Relaxed crystal structures

BaIn2O4 (P21/c), relaxed in r2SCAN:
{"group": "P2_1/c", "cell": {"a": 10.424, "b": 5.847, "c": 14.478, "beta": 110.06}, "sites": [["Ba", "4e", 0.0799, 0.2438, 0.4384], ["Ba", "4e", 0.2461, 0.7436, 0.3092], ["In", "4e", 0.0821, 0.2433, 0.1864], ["In", "4e", 0.2729, 0.7496, 0.5701], ["In", "4e", 0.3784, 0.2457, 0.6929], ["In", "4e", 0.4445, 0.2462, 0.4462], ["O", "4e", 0.0089, 0.0175, 0.2677], ["O", "4e", 0.0914, 0.6948, 0.4463], ["O", "4e", 0.1881, 0.0419, 0.6149], ["O", "4e", 0.2155, 0.5069, 0.6543], ["O", "4e", 0.2833, 0.2025, 0.8168], ["O", "4e", 0.367, 0.5755, 0.9803], ["O", "4e", 0.419, 0.0523, 0.065], ["O", "4e", 0.4614, 0.5958, 0.1917]]}
